Relaxed surfaces of Th3As4 (I-43d)

Miller indices refer to the conventional cell with roughly a = 8.8 Å. A slab's termination, or an adsorbate's site, needn't be the most stable one. Unless it was free, the lattice is the bulk crystal's, which may come from another functional.

A (100) slab with As4Th2 beyond the crystal's formula (As20Th14), relaxed in r2SCAN+rVV10:
34
Lattice="8.8716 0 0 0 8.8716 0 0 0 25.8791" pbc="T T F"
As 3.967 1.094 7.751
As 4.905 3.341 7.751
Th 6.763 1.263 8.676
Th 2.109 3.173 8.676
As 0.717 0.569 9.167
As 8.155 3.866 9.167
As 2.806 5.904 9.932
Th 0 6.654 9.911
As 6.066 7.403 9.932
Th 5.492 4.518 10.553
Th 3.38 8.789 10.553
As 5.962 1.594 11.405
As 2.91 2.842 11.405
Th 0 2.218 11.893
As 8.15 5.099 12.363
As 0.722 8.208 12.363
Th 2.218 5.517 12.94
Th 6.654 7.79 12.94
As 5.158 5.099 13.517
As 3.714 8.208 13.517
Th 4.436 2.218 13.986
As 7.345 1.594 14.474
As 1.526 2.842 14.474
Th 7.816 4.518 15.326
Th 1.056 8.789 15.326
As 1.63 5.904 15.947
As 7.241 7.403 15.947
Th 4.436 6.654 15.969
As 3.719 0.569 16.712
As 5.152 3.866 16.712
Th 6.545 1.263 17.203
Th 2.327 3.173 17.203
As 0.469 1.094 18.128
As 8.403 3.341 18.128

A (100) slab with As2Th beyond the crystal's formula (As38Th28), relaxed in r2SCAN+rVV10:
66
Lattice="8.8716 0 0 0 17.7432 0 0 0 25.8791" pbc="T T F"
As 3.39 12.843 7.749
As 1.123 13.743 7.743
As 2.273 4.44 8.182
Th 1.162 1.94 8.718
Th 1.341 10.979 8.709
Th 3.176 15.621 8.677
Th 3.385 6.933 8.754
As 3.861 0.773 9.025
As 0.669 8.096 9.095
As 0.541 16.923 9.19
As 3.993 9.683 9.252
As 7.396 2.832 9.828
Th 6.621 0.001 9.891
As 6.023 6.039 9.884
As 5.919 14.939 9.919
Th 6.784 8.864 10.004
As 7.464 11.666 9.968
Th 4.442 3.436 10.442
Th 0.115 5.423 10.451
Th 4.583 12.285 10.59
Th 8.795 14.329 10.575
As 1.601 2.84 11.414
As 2.95 6.023 11.43
As 1.641 11.792 11.422
As 2.867 14.827 11.407
Th 2.292 8.892 11.949
Th 2.233 17.721 11.911
As 5.103 0.732 12.311
As 8.207 17.019 12.344
As 8.32 8.135 12.438
As 5.157 9.607 12.46
Th 7.804 2.223 12.88
Th 5.637 6.654 12.94
Th 5.542 15.525 12.94
Th 7.804 11.085 13
As 5.157 3.7 13.419
As 8.32 5.173 13.441
As 8.207 14.032 13.535
As 5.103 12.576 13.569
Th 2.292 4.416 13.93
Th 2.233 13.329 13.968
As 2.95 7.284 14.449
As 1.641 1.515 14.457
As 1.601 10.467 14.465
As 2.867 16.223 14.472
Th 4.583 1.023 15.289
Th 8.795 16.721 15.304
Th 0.115 7.884 15.428
Th 4.442 9.871 15.438
As 7.464 1.642 15.911
Th 6.784 4.444 15.875
As 6.023 7.268 15.996
Th 6.621 13.306 15.988
As 5.919 16.112 15.96
As 7.396 10.475 16.051
As 3.993 3.624 16.628
As 0.541 14.128 16.689
As 0.669 5.212 16.785
As 3.861 12.535 16.854
Th 3.385 6.374 17.125
Th 1.341 2.328 17.17
Th 1.162 11.367 17.162
Th 3.176 15.43 17.202
As 2.273 8.867 17.697
As 3.39 0.464 18.13
As 1.123 17.307 18.136

A (100) slab with As6Th beyond the crystal's formula (As42Th28, net moment 1.5 μB), relaxed in r2SCAN+rVV10:
70
Lattice="8.8716 0 0 0 17.7432 0 0 0 27.5398" pbc="T T F"
As 5.538 9.301 8.503
As 5.49 0.483 8.564
As 7.809 8.355 8.615
As 7.737 17.272 8.577
As 2.778 10.988 9.003
Th 7.588 11.17 9.44
Th 7.571 2.319 9.503
Th 5.672 6.535 9.486
Th 5.638 15.444 9.493
As 5.031 12.599 9.929
As 4.967 3.714 9.994
As 8.26 5.124 10.006
As 8.215 14.023 10.013
Th 2.184 4.428 10.742
Th 2.153 13.349 10.704
As 2.922 16.14 10.749
As 1.425 1.625 10.766
As 2.929 7.234 10.758
As 1.303 10.473 10.862
Th 4.31 1.057 11.383
Th 0.024 7.754 11.404
Th 4.353 9.902 11.352
Th 0.025 16.687 11.391
As 7.231 1.523 12.235
As 5.978 7.329 12.233
As 7.272 10.397 12.209
As 5.977 16.206 12.237
Th 6.604 4.428 12.722
Th 6.646 13.3 12.73
As 3.725 3.716 13.197
As 0.619 5.146 13.194
As 3.754 12.582 13.163
As 0.639 14.029 13.204
Th 1.037 2.218 13.77
Th 3.315 6.661 13.783
Th 1.117 11.089 13.77
Th 3.315 15.518 13.757
As 3.725 0.72 14.343
As 0.639 8.15 14.336
As 0.619 17.033 14.346
As 3.754 9.597 14.377
Th 6.604 0.008 14.818
Th 6.646 8.879 14.81
As 7.231 2.913 15.305
As 5.977 5.973 15.303
As 7.272 11.782 15.331
As 5.978 14.85 15.306
Th 0.025 5.492 16.148
Th 0.024 14.425 16.136
Th 4.31 3.378 16.156
Th 4.353 12.276 16.188
As 1.303 11.706 16.678
Th 2.184 0.008 16.798
As 1.425 2.811 16.774
As 2.922 6.038 16.791
Th 2.153 8.83 16.836
As 2.929 14.944 16.782
As 4.967 0.722 17.546
As 8.215 8.156 17.527
As 8.26 17.055 17.534
As 5.031 9.58 17.611
Th 7.571 2.116 18.037
Th 5.638 6.735 18.047
Th 7.588 11.009 18.1
Th 5.672 15.644 18.054
As 2.778 11.191 18.537
As 7.809 13.824 18.925
As 5.49 3.953 18.975
As 7.737 4.907 18.963
As 5.538 12.878 19.037

A (100) slab with As2Th2 beyond the crystal's formula (As22Th17), relaxed in r2SCAN+rVV10:
39
Lattice="8.8716 0 0 0 8.8716 0 0 0 28.097" pbc="T T F"
As 0.059 2.198 8.24
Th 7.87 4.706 8.805
Th 1.119 8.561 8.805
As 1.74 5.738 9.062
As 7.249 7.528 9.062
As 3.782 0.598 9.845
As 5.207 3.797 9.845
Th 4.495 6.633 9.878
Th 6.742 1.227 10.491
Th 2.247 3.168 10.491
As 0.701 0.607 11.495
As 8.289 3.788 11.495
Th 0.059 6.633 12.027
As 2.94 5.901 12.305
As 6.049 7.365 12.305
Th 5.587 4.399 12.895
Th 3.402 8.867 12.896
As 6.049 1.483 13.494
As 2.941 2.912 13.494
Th 0.059 2.198 14.048
As 8.216 5.079 14.602
As 0.773 8.187 14.602
Th 2.261 5.54 15.2
Th 6.729 7.726 15.2
As 5.227 5.079 15.791
As 3.763 8.188 15.791
Th 4.495 2.198 16.068
As 7.34 1.556 16.6
As 1.65 2.839 16.6
Th 1.03 0.009 17.605
Th 7.96 4.386 17.605
Th 4.495 6.633 18.217
As 1.658 5.921 18.25
As 7.331 7.346 18.25
As 3.6 0.517 19.034
As 5.389 3.878 19.034
Th 6.422 1.137 19.291
Th 2.567 3.258 19.291
As 0.059 2.197 19.856

A (100) slab with As6Th2 beyond the crystal's formula (As54Th38, net moment 1.2 μB), relaxed in r2SCAN+rVV10:
92
Lattice="8.8716 0 0 0 17.7432 0 0 0 30.3149" pbc="T T F"
As 3.97 1.111 7.778
As 4.904 3.359 7.758
Th 6.772 1.301 8.684
Th 2.106 3.213 8.689
Th 2.121 12.088 8.815
As 0.995 9.496 9.1
As 0.74 0.61 9.155
As 8.146 3.902 9.163
As 4.856 10.904 9.2
As 8.247 12.795 9.194
Th 8.825 6.769 9.796
As 2.757 5.907 9.93
As 2.897 14.772 9.908
Th 0.053 15.583 9.885
As 6.103 16.294 9.94
As 6.015 7.345 10.055
Th 5.472 4.513 10.597
Th 3.411 17.695 10.578
Th 3.395 8.727 10.691
Th 5.616 13.427 10.681
As 5.962 1.586 11.431
As 2.905 2.842 11.427
As 5.938 10.483 11.434
As 2.897 11.75 11.571
Th 8.855 11.056 11.722
Th 8.869 2.229 11.877
As 8.157 5.118 12.275
As 0.683 8.194 12.276
As 8.2 14.004 12.311
As 0.735 17.085 12.317
Th 2.198 5.521 12.919
Th 6.624 7.735 12.92
Th 2.232 14.424 12.963
Th 6.655 16.667 12.966
As 5.103 5.104 13.599
As 3.724 8.175 13.643
As 5.149 14.004 13.606
As 3.742 17.069 13.582
Th 4.418 2.229 14.05
Th 4.409 11.1 14.079
As 7.297 10.393 14.373
As 1.494 11.781 14.43
As 7.332 1.527 14.477
As 1.517 2.914 14.485
Th 1.111 8.859 15.123
Th 1.111 0.012 15.192
Th 7.733 4.436 15.157
Th 7.744 13.307 15.157
As 1.517 5.958 15.83
As 7.332 7.344 15.838
As 1.494 14.834 15.885
As 7.297 16.221 15.942
Th 4.409 15.515 16.235
Th 4.418 6.643 16.265
As 3.724 0.697 16.672
As 5.103 3.767 16.716
As 3.742 9.546 16.733
As 5.149 12.611 16.709
Th 6.655 9.947 17.349
Th 6.624 1.137 17.395
Th 2.198 3.351 17.396
Th 2.232 12.19 17.352
As 0.683 0.677 18.038
As 8.157 3.754 18.04
As 0.735 9.53 17.997
As 8.2 12.611 18.003
Th 8.869 6.642 18.438
Th 8.855 15.559 18.593
As 2.897 14.865 18.744
As 2.905 6.03 18.888
As 5.962 7.286 18.884
As 5.938 16.131 18.88
Th 3.395 0.144 19.623
Th 5.616 13.187 19.634
Th 5.472 4.359 19.717
Th 3.411 8.92 19.737
As 6.015 1.526 20.26
As 2.757 2.965 20.385
As 6.103 10.321 20.375
Th 0.053 11.032 20.43
As 2.897 11.843 20.407
Th 8.825 2.102 20.519
As 8.247 13.82 21.12
As 4.856 15.71 21.115
As 8.146 4.969 21.152
As 0.74 8.262 21.16
As 0.995 17.119 21.215
Th 2.121 14.527 21.5
Th 2.106 5.659 21.626
Th 6.772 7.571 21.631
As 3.97 7.761 22.537
As 4.904 5.512 22.556

A (100) slab with As6Th2 beyond the crystal's formula (As22Th14, net moment 1.3 μB), relaxed in r2SCAN+rVV10:
36
Lattice="8.8716 0 0 0 8.8716 0 0 0 27.5398" pbc="T T F"
As 8.431 5.499 8.494
As 0.52 7.772 8.612
As 6.77 2.719 8.997
Th 6.582 7.558 9.436
Th 2.313 5.617 9.473
As 5.152 4.999 9.927
As 3.752 8.178 10.022
Th 4.406 2.126 10.703
As 1.615 2.889 10.745
As 7.281 1.264 10.869
Th 7.841 4.311 11.348
Th 1.119 8.841 11.412
As 1.554 5.93 12.235
As 7.351 7.228 12.209
Th 4.454 6.598 12.729
As 3.727 0.598 13.204
As 5.159 3.709 13.169
Th 6.654 1.075 13.77
Th 2.218 3.278 13.77
As 0.708 0.598 14.336
As 8.149 3.709 14.371
Th 8.853 6.598 14.811
As 2.881 5.93 15.304
As 5.956 7.228 15.331
Th 3.317 8.841 16.128
Th 5.466 4.311 16.192
As 6.027 1.264 16.671
Th 0.03 2.126 16.837
As 2.821 2.889 16.795
As 0.684 8.178 17.518
As 8.155 4.999 17.613
Th 2.123 5.617 18.067
Th 6.725 7.558 18.104
As 6.538 2.719 18.542
As 3.915 7.772 18.928
As 4.876 5.499 19.046
